Relaxed structures: Fm-3m YSb(100) on I4/mcm CuAl2(101)

7 cells of YSb(100) on 6 of CuAl2(101), with [013] along [1-1-1]; the film is strained by +4.4% and −1.6% in the plane and −0.1% along its normal. The learned potential PET-MAD placed the film on the substrate, for up to three pairs of terminations. DFT then relaxed up to 6 Å on each side of the interface, with the rest of the substrate held and the rest of the film rigid, and the same atoms of each slab alone.

The interface (84 Al, 42 Cu, 28 Sb and 28 Y atoms), relaxed in r2SCAN+rVV10:
182
Lattice="-9.7322 0 0 1.3279 -14.163 0 0 0 38.4" pbc="T T F"
Al -6.266 -10.411 7.537
Al -1.4 -10.411 7.537
Al -5.087 -5.69 7.537
Al -0.221 -5.69 7.537
Al -8.774 -0.969 7.537
Al -3.908 -0.969 7.537
Cu -6.631 -12.797 7.732
Cu -1.765 -12.797 7.732
Cu -5.452 -8.076 7.732
Cu -0.586 -8.076 7.732
Cu -9.138 -3.355 7.732
Cu -4.272 -3.355 7.732
Al -4.176 -12.187 8.109
Al 0.69 -12.187 8.109
Al -7.863 -7.466 8.109
Al -2.997 -7.466 8.109
Al -6.683 -2.745 8.109
Al -1.817 -2.745 8.109
Al -4.252 -9.704 9.298
Al 0.614 -9.704 9.298
Al -7.939 -4.984 9.298
Al -3.072 -4.984 9.298
Al -6.759 -0.263 9.298
Al -1.893 -0.263 9.298
Cu -7.889 -13.799 9.654
Cu -3.023 -13.799 9.654
Cu -6.71 -9.078 9.654
Cu -1.844 -9.078 9.654
Cu -5.531 -4.357 9.654
Cu -0.664 -4.357 9.654
Al -6.703 -11.601 10.012
Al -1.837 -11.601 10.012
Al -5.524 -6.88 10.012
Al -0.658 -6.88 10.012
Al -9.21 -2.159 10.012
Al -4.344 -2.159 10.012
Al -4.327 -12.21 11.164
Al 0.539 -12.21 11.164
Al -8.013 -7.489 11.164
Al -3.147 -7.489 11.164
Al -6.834 -2.768 11.164
Al -1.968 -2.768 11.164
Cu -7.936 -10.006 11.527
Cu -3.07 -10.006 11.527
Cu -6.757 -5.285 11.527
Cu -1.891 -5.285 11.527
Cu -5.578 -0.564 11.527
Cu -0.712 -0.564 11.527
Al -6.679 -14.051 11.852
Al -1.813 -14.051 11.852
Al -5.5 -9.33 11.852
Al -0.634 -9.33 11.852
Al -9.186 -4.609 11.852
Al -4.32 -4.609 11.852
Al -6.709 -11.63 13.037
Al -1.843 -11.63 13.037
Al -5.53 -6.909 13.037
Al -0.664 -6.909 13.037
Al -9.217 -2.188 13.037
Al -4.351 -2.188 13.037
Cu -4.276 -10.94 13.377
Cu 0.59 -10.94 13.377
Cu -7.963 -6.218 13.377
Cu -3.097 -6.218 13.377
Cu -6.784 -1.498 13.377
Cu -1.918 -1.498 13.377
Al -4.196 -13.467 13.717
Al 0.67 -13.467 13.717
Al -7.883 -8.746 13.717
Al -3.017 -8.746 13.717
Al -6.703 -4.025 13.717
Al -1.837 -4.025 13.717
Al -6.733 -14.06 14.896
Al -1.85 -14.04 14.909
Al -5.54 -9.34 14.858
Al -0.679 -9.34 14.916
Al -9.24 -4.624 14.922
Al -4.335 -4.615 14.853
Cu -5.452 -11.87 15.232
Cu -4.294 -7.137 15.224
Cu -7.981 -2.404 15.234
Cu -3.085 -2.412 15.211
Cu -0.584 -11.876 15.265
Cu 0.556 -7.136 15.291
Al -3.027 -11.27 15.588
Al -7.885 -11.199 15.564
Al -6.735 -6.453 15.557
Al -1.856 -6.447 15.589
Al -5.536 -1.704 15.573
Al -0.662 -1.701 15.619
Al -3.003 -8.818 16.635
Al -6.704 -4.017 16.647
Al -7.894 -8.738 16.699
Al -4.184 -13.509 16.828
Al 0.68 -13.449 16.835
Al -1.844 -4.066 16.794
Cu -4.275 -3.337 17.025
Cu -6.648 -12.814 17.076
Cu -5.538 -8.047 17.063
Cu -9.153 -3.379 17.117
Cu -1.78 -12.825 17.21
Cu -0.664 -8.086 17.192
Al -0.638 -10.615 17.442
Al -5.359 -10.523 17.388
Al -4.187 -5.86 17.404
Al -3.143 -1.156 17.392
Al -7.887 -1.162 17.528
Al 0.55 -5.898 17.613
Al -7.888 -11.159 18.413
Al -0.708 -1.838 18.487
Al -3.092 -11.194 18.617
Al -6.723 -6.397 18.617
Al -5.556 -1.81 18.635
Al -1.958 -6.496 18.698
Cu -5.494 -4.3 18.808
Cu -6.692 -8.948 19.043
Al -4.209 -8.202 18.999
Cu -7.726 -13.708 19.113
Cu -1.926 -9.072 19.131
Al 0.619 -8.916 19.122
Cu -0.746 -4.297 19.12
Al -7.866 -3.898 19.133
Cu -3.065 -13.784 19.18
Al -0.549 -13.759 19.224
Al -5.364 -12.599 19.154
Al -3.16 -3.646 19.243
Y 0.572 -6.266 21.335
Sb -6.283 -7.419 21.389
Sb -4.147 -1.249 21.369
Sb 1.093 -13.328 21.535
Sb -0.608 -9.314 21.524
Sb -2.344 -5.296 21.473
Y -7.042 -0.301 21.535
Sb -4.638 -11.354 21.566
Y -7.474 -10.389 21.605
Y -5.315 -4.34 21.56
Y -1.258 -2.208 21.586
Y -1.797 -12.299 21.683
Sb -8.155 -3.233 21.675
Y -3.431 -8.346 21.811
Y 1.139 -13.405 24.631
Y -4.631 -11.422 24.638
Y -0.592 -9.319 24.647
Y -6.379 -7.333 24.59
Sb 0.498 -6.315 24.552
Y -2.362 -5.269 24.609
Sb -5.251 -4.307 24.64
Sb -1.294 -2.26 24.645
Y -4.174 -1.261 24.579
Sb -7.054 -0.27 24.623
Sb -1.735 -12.383 24.68
Sb -7.484 -10.358 24.656
Sb -3.487 -8.34 24.739
Y -8.142 -3.32 24.671
Sb 1.147 -13.402 27.675
Sb -4.604 -11.379 27.675
Sb -0.623 -9.356 27.675
Sb -6.374 -7.332 27.675
Sb -2.392 -5.309 27.675
Sb -8.143 -3.286 27.675
Sb -4.162 -1.263 27.675
Y -1.727 -12.388 27.756
Y -7.478 -10.365 27.756
Y -3.497 -8.341 27.756
Y 0.484 -6.318 27.756
Y -5.267 -4.295 27.756
Y -1.285 -2.272 27.756
Y -7.036 -0.248 27.756
Y 1.143 -13.402 30.657
Y -4.608 -11.379 30.657
Y -0.627 -9.355 30.657
Y -6.378 -7.332 30.657
Y -2.397 -5.309 30.657
Y -8.148 -3.286 30.657
Y -4.167 -1.262 30.657
Sb -1.73 -12.389 30.9
Sb -7.481 -10.366 30.9
Sb -3.5 -8.343 30.9
Sb 0.481 -6.32 30.9
Sb -5.27 -4.296 30.9
Sb -1.288 -2.273 30.9
Sb -7.039 -0.25 30.9

The strained slab of Fm-3m YSb(100) alone (28 Sb and 28 Y atoms), relaxed in r2SCAN+rVV10:
56
Lattice="-9.7322 0 0 1.3279 -14.163 0 0 0 23.04" pbc="T T F"
Sb 1.146 -13.388 6.789
Sb -4.605 -11.365 6.789
Sb -0.623 -9.342 6.789
Sb -6.374 -7.319 6.789
Sb -2.393 -5.295 6.789
Sb -8.144 -3.272 6.789
Sb -4.163 -1.249 6.789
Y -1.729 -12.377 7.023
Y -7.48 -10.354 7.023
Y -3.499 -8.331 7.023
Y 0.482 -6.307 7.023
Y -5.269 -4.284 7.023
Y -1.288 -2.261 7.023
Y -7.038 -0.238 7.023
Y 1.146 -13.39 9.932
Y -4.605 -11.367 9.932
Y -0.623 -9.343 9.932
Y -6.374 -7.32 9.932
Y -2.393 -5.297 9.932
Y -8.144 -3.274 9.932
Y -4.163 -1.25 9.932
Sb -1.729 -12.378 10.021
Sb -7.48 -10.355 10.021
Sb -3.499 -8.332 10.021
Sb 0.482 -6.308 10.021
Sb -5.269 -4.285 10.021
Sb -1.287 -2.262 10.021
Sb -7.038 -0.238 10.021
Sb 1.146 -13.392 13.021
Sb -4.605 -11.369 13.021
Sb -0.624 -9.346 13.021
Sb -6.375 -7.322 13.021
Sb -2.394 -5.299 13.021
Sb -8.145 -3.276 13.021
Sb -4.163 -1.253 13.021
Y -1.728 -12.378 13.101
Y -7.479 -10.355 13.101
Y -3.498 -8.331 13.101
Y 0.483 -6.308 13.101
Y -5.268 -4.285 13.101
Y -1.287 -2.262 13.101
Y -7.038 -0.238 13.101
Y 1.141 -13.392 16.003
Y -4.61 -11.368 16.003
Y -0.628 -9.345 16.003
Y -6.379 -7.322 16.003
Y -2.398 -5.299 16.003
Y -8.149 -3.275 16.003
Y -4.168 -1.252 16.003
Sb -1.731 -12.379 16.245
Sb -7.482 -10.356 16.245
Sb -3.501 -8.333 16.245
Sb 0.48 -6.31 16.245
Sb -5.271 -4.286 16.245
Sb -1.29 -2.263 16.245
Sb -7.041 -0.24 16.245
